Relaxed structures from a DFT study of Ti(NH2)F adsorbed on N/Ti-terminated TiN(100)

They can include metastable forms and reference structures, such as a clean host or a free molecule. Learned potentials proposed many of the starting structures, and made any amorphous part.

A slab (FH2N49Ti49), relaxed in rev-vdW-DF2 with the first 48 atoms held:
101
Lattice="10.7848 0 0 -4.148 9.9552 0 0 0 22.5" pbc="T T F"
N 0.01 0 6
Ti 2.084 0.415 6
N 4.158 0.83 6
Ti 6.232 1.244 6
N 8.306 1.659 6
Ti -0.405 2.074 6
N 1.669 2.489 6
Ti 3.743 2.904 6
N 5.817 3.318 6
Ti 7.891 3.733 6
N -0.82 4.148 6
Ti 1.254 4.563 6
N 3.328 4.978 6
Ti 5.402 5.392 6
N 7.476 5.807 6
Ti -1.234 6.222 6
N 0.84 6.637 6
Ti 2.914 7.052 6
N 4.988 7.466 6
Ti 7.062 7.881 6
N -1.649 8.296 6
Ti 0.425 8.711 6
N 2.499 9.126 6
Ti 4.573 9.54 6
Ti 0.01 0 8.115
N 2.084 0.415 8.115
Ti 4.158 0.83 8.115
N 6.232 1.244 8.115
Ti 8.306 1.659 8.115
N -0.405 2.074 8.115
Ti 1.669 2.489 8.115
N 3.743 2.904 8.115
Ti 5.817 3.318 8.115
N 7.891 3.733 8.115
Ti -0.82 4.148 8.115
N 1.254 4.563 8.115
Ti 3.328 4.978 8.115
N 5.402 5.392 8.115
Ti 7.476 5.807 8.115
N -1.234 6.222 8.115
Ti 0.84 6.637 8.115
N 2.914 7.052 8.115
Ti 4.988 7.466 8.115
N 7.062 7.881 8.115
Ti -1.649 8.296 8.115
N 0.425 8.711 8.115
Ti 2.499 9.126 8.115
N 4.573 9.54 8.115
N 0.011 0 10.239
Ti 2.096 0.43 10.227
Ti 6.211 1.261 10.228
N 8.303 1.658 10.24
Ti -0.398 2.077 10.219
N 1.67 2.489 10.249
N 5.816 3.319 10.249
Ti 7.882 3.729 10.219
N -0.816 4.151 10.241
Ti 1.282 4.55 10.234
N 3.327 4.975 10.249
Ti 5.383 5.374 10.232
N 7.474 5.807 10.24
Ti -1.231 6.219 10.209
N 0.84 6.636 10.24
Ti 2.917 7.025 10.226
N 4.988 7.466 10.239
Ti 7.062 7.882 10.21
N -1.65 8.295 10.238
Ti 0.422 8.728 10.223
N 2.5 9.124 10.24
Ti 4.57 9.545 10.209
N 4.159 0.831 10.252
Ti 3.743 2.909 10.311
Ti 8.316 1.645 12.231
Ti -0.831 4.161 12.231
Ti 7.484 5.826 12.229
Ti 0.82 6.647 12.226
Ti 5.001 7.477 12.226
Ti -1.664 8.288 12.228
Ti 2.518 9.118 12.226
Ti 6.641 9.938 12.229
Ti 4.179 0.729 12.318
Ti 1.58 2.467 12.297
Ti 5.906 3.339 12.299
N 2.068 0.395 12.36
N 6.252 1.234 12.359
N -0.416 2.069 12.394
N 3.744 2.901 12.363
N 7.902 3.738 12.394
N 1.23 4.573 12.371
Ti 3.309 5.067 12.361
N 5.421 5.415 12.372
N -1.238 6.222 12.38
N 2.912 7.077 12.382
N 7.061 7.882 12.382
N 0.426 8.689 12.381
N 4.575 9.54 12.379
Ti 3.745 2.862 14.227
F 4.119 1.019 14.528
N 3.358 4.817 14.606
H 2.455 5.089 15.009
H 4.083 5.412 15.021

A slab (FH2N49Ti49, net moment 0.3 μB), relaxed in rev-vdW-DF2 with the first 48 atoms held:
101
Lattice="10.7848 0 0 -4.148 9.9552 0 0 0 22.5" pbc="T T F"
N 0.01 0 6
Ti 2.084 0.415 6
N 4.158 0.83 6
Ti 6.232 1.244 6
N 8.306 1.659 6
Ti -0.405 2.074 6
N 1.669 2.489 6
Ti 3.743 2.904 6
N 5.817 3.318 6
Ti 7.891 3.733 6
N -0.82 4.148 6
Ti 1.254 4.563 6
N 3.328 4.978 6
Ti 5.402 5.392 6
N 7.476 5.807 6
Ti -1.234 6.222 6
N 0.84 6.637 6
Ti 2.914 7.052 6
N 4.988 7.466 6
Ti 7.062 7.881 6
N -1.649 8.296 6
Ti 0.425 8.711 6
N 2.499 9.126 6
Ti 4.573 9.54 6
Ti 0.01 0 8.115
N 2.084 0.415 8.115
Ti 4.158 0.83 8.115
N 6.232 1.244 8.115
Ti 8.306 1.659 8.115
N -0.405 2.074 8.115
Ti 1.669 2.489 8.115
N 3.743 2.904 8.115
Ti 5.817 3.318 8.115
N 7.891 3.733 8.115
Ti -0.82 4.148 8.115
N 1.254 4.563 8.115
Ti 3.328 4.978 8.115
N 5.402 5.392 8.115
Ti 7.476 5.807 8.115
N -1.234 6.222 8.115
Ti 0.84 6.637 8.115
N 2.914 7.052 8.115
Ti 4.988 7.466 8.115
N 7.062 7.881 8.115
Ti -1.649 8.296 8.115
N 0.425 8.711 8.115
Ti 2.499 9.126 8.115
N 4.573 9.54 8.115
N 0.01 0 10.246
Ti 6.227 1.247 10.212
N 8.309 1.659 10.237
Ti -0.388 2.044 10.23
Ti 3.744 2.901 10.215
N 5.821 3.32 10.234
Ti 7.893 3.725 10.208
N -0.819 4.146 10.242
Ti 1.259 4.561 10.213
N 3.329 4.982 10.233
Ti 5.401 5.389 10.206
N 7.475 5.809 10.241
Ti -1.235 6.244 10.226
N 0.84 6.639 10.237
Ti 2.906 7.051 10.207
N 4.989 7.466 10.241
Ti 7.077 7.912 10.244
N -1.649 8.295 10.244
Ti 0.398 8.718 10.224
N 2.499 9.126 10.242
Ti 4.6 9.549 10.229
N 4.152 0.828 10.259
N 1.671 2.484 10.258
Ti 2.071 0.395 10.351
Ti 8.285 1.674 12.224
Ti 5.821 3.337 12.227
Ti -0.83 4.151 12.228
Ti 3.345 4.989 12.225
Ti 7.461 5.791 12.228
Ti 0.862 6.627 12.227
Ti 4.981 7.447 12.227
Ti 2.504 9.115 12.227
Ti 4.235 0.879 12.283
Ti 1.688 2.582 12.271
Ti -1.617 8.191 12.311
N 2.086 0.407 12.439
N 6.235 1.253 12.389
N -0.41 2.091 12.371
N 3.759 2.929 12.363
N 7.893 3.734 12.38
N 1.262 4.568 12.386
N 5.404 5.394 12.38
N -1.226 6.186 12.369
N 2.915 7.054 12.379
N 7.04 7.844 12.377
N 0.441 8.708 12.359
N 4.54 9.533 12.375
Ti 6.552 9.951 12.353
Ti 1.966 0.059 14.301
N 0.015 0.26 14.611
F -1.426 8.331 14.569
H -0.401 1.183 14.788
H 6.148 9.515 15.163
